Relaxed surfaces of CaNa3SbTe3Cs4 (C2/m)

Miller indices refer to the conventional cell with roughly a = 15.0 Å, b = 15.0 Å, c = 8.5 Å, beta = 90.2°. A slab's termination, or an adsorbate's site, needn't be the most stable one. Unless it was free, the lattice is the bulk crystal's, which may come from another functional.

A (001) slab (4 Ca, 16 Cs, 12 Na, 4 Sb and 12 Te atoms), relaxed in r2SCAN+rVV10:
48
Lattice="10.5898 0 0 -0.0037 10.5898 0 0 0 31.2104" pbc="T T F"
Cs 1.377 1.377 8.208
Cs 6.562 1.277 8.283
Cs 1.274 6.562 8.283
Cs 6.662 6.664 8.334
Te 3.992 3.993 9.505
Te 9.237 3.938 9.607
Te 3.935 9.238 9.607
Sb 9.312 9.315 9.554
Ca 9.284 1.309 11.292
Na 3.936 1.374 11.298
Na 1.373 3.937 11.298
Na 6.566 4.015 11.281
Na 4.013 6.568 11.281
Na 9.219 6.659 11.29
Na 6.656 9.222 11.29
Ca 1.306 9.285 11.292
Sb 1.289 1.29 12.991
Te 6.649 1.355 12.975
Te 1.353 6.65 12.975
Te 6.59 6.592 13.046
Cs 3.952 3.954 14.278
Cs 9.282 4.025 14.32
Cs 4.022 9.283 14.32
Cs 9.213 9.217 14.386
Cs 1.366 1.366 16.825
Cs 6.557 1.3 16.89
Cs 1.297 6.558 16.89
Cs 6.627 6.629 16.933
Te 9.226 3.933 18.236
Te 3.99 3.991 18.165
Te 3.93 9.228 18.236
Sb 9.29 9.293 18.219
Ca 9.273 1.298 19.918
Na 3.923 1.361 19.92
Na 1.36 3.924 19.92
Na 6.566 4.015 19.929
Na 4.013 6.568 19.929
Na 9.207 6.646 19.912
Na 6.643 9.209 19.912
Ca 1.295 9.274 19.918
Te 6.644 1.345 21.604
Te 1.342 6.645 21.604
Sb 1.268 1.268 21.656
Te 6.587 6.59 21.705
Cs 3.917 3.919 22.876
Cs 9.305 4.021 22.928
Cs 4.018 9.306 22.928
Cs 9.203 9.206 23.002

A (110) slab (2 Ca, 8 Cs, 6 Na, 2 Sb and 6 Te atoms), relaxed in r2SCAN+rVV10:
24
Lattice="8.6385 0 0 0.0083 10.5898 0 0 0 24.4257" pbc="T T F"
Cs 5.716 9.312 8.128
Cs 5.836 3.927 8.179
Na 0.734 6.559 8.292
Na 0.677 1.373 8.439
Te 2.151 3.984 8.535
Te 2.036 9.234 8.547
Te 7.083 6.65 10.607
Sb 7.077 1.291 10.712
Na 0.14 3.95 10.865
Ca 0.125 9.27 10.925
Cs 3.234 1.363 11.11
Cs 3.169 6.566 11.172
Cs 5.478 4.024 13.254
Cs 5.413 9.227 13.316
Ca 8.522 1.32 13.5
Na 8.507 6.64 13.56
Sb 1.57 9.299 13.714
Te 1.564 3.94 13.818
Te 6.61 1.356 15.879
Te 6.495 6.606 15.891
Na 7.97 9.217 15.987
Na 7.912 4.031 16.133
Cs 2.811 6.663 16.247
Cs 2.931 1.278 16.297

A (001) slab (6 Ca, 24 Cs, 18 Na, 6 Sb and 18 Te atoms), relaxed in r2SCAN+rVV10 with the first 24 atoms held:
72
Lattice="10.5898 0 0 -0.0037 10.5898 0 0 0 39.8489" pbc="T T F"
Cs 1.364 1.364 16.829
Cs 6.562 1.298 16.884
Cs 1.296 6.563 16.884
Cs 6.63 6.633 16.934
Te 9.225 3.937 18.243
Te 3.99 3.992 18.159
Te 3.934 9.226 18.243
Sb 9.29 9.293 18.226
Ca 9.277 1.299 19.924
Na 3.929 1.365 19.923
Na 1.364 3.929 19.923
Na 6.56 4.015 19.924
Na 4.012 6.562 19.924
Na 9.208 6.647 19.926
Na 6.644 9.211 19.926
Ca 1.296 9.277 19.924
Sb 1.283 1.283 21.623
Te 6.639 1.35 21.606
Te 1.348 6.639 21.606
Te 6.582 6.585 21.69
Cs 3.942 3.944 22.914
Cs 9.277 4.014 22.965
Cs 9.209 9.212 23.02
Cs 4.01 9.278 22.965
Cs 1.377 1.377 8.208
Cs 6.562 1.277 8.283
Cs 1.274 6.562 8.283
Cs 6.662 6.664 8.334
Te 3.992 3.993 9.505
Te 9.237 3.938 9.607
Te 3.935 9.238 9.607
Sb 9.312 9.315 9.554
Ca 9.284 1.309 11.292
Na 3.936 1.374 11.298
Na 1.373 3.937 11.298
Na 6.566 4.015 11.281
Na 4.013 6.568 11.281
Na 9.219 6.659 11.29
Na 6.656 9.222 11.29
Ca 1.306 9.285 11.292
Sb 1.289 1.29 12.991
Te 6.649 1.355 12.975
Te 1.353 6.65 12.975
Te 6.59 6.592 13.046
Cs 3.952 3.954 14.278
Cs 9.282 4.025 14.32
Cs 4.022 9.283 14.32
Cs 9.213 9.217 14.386
Cs 6.55 1.293 25.529
Cs 1.359 1.36 25.463
Cs 1.291 6.551 25.529
Cs 6.62 6.623 25.571
Te 3.983 3.984 26.803
Te 9.219 3.926 26.874
Te 3.923 9.221 26.874
Sb 9.283 9.286 26.858
Ca 9.266 1.292 28.557
Na 3.917 1.355 28.559
Na 1.353 3.917 28.559
Na 6.56 4.009 28.568
Na 4.006 6.561 28.568
Na 9.2 6.64 28.551
Na 6.636 9.202 28.551
Ca 1.288 9.267 28.557
Te 6.638 1.338 30.242
Te 1.336 6.638 30.242
Sb 1.261 1.261 30.295
Te 6.581 6.583 30.344
Cs 3.91 3.912 31.514
Cs 9.298 4.014 31.566
Cs 9.196 9.199 31.641
Cs 4.011 9.299 31.566
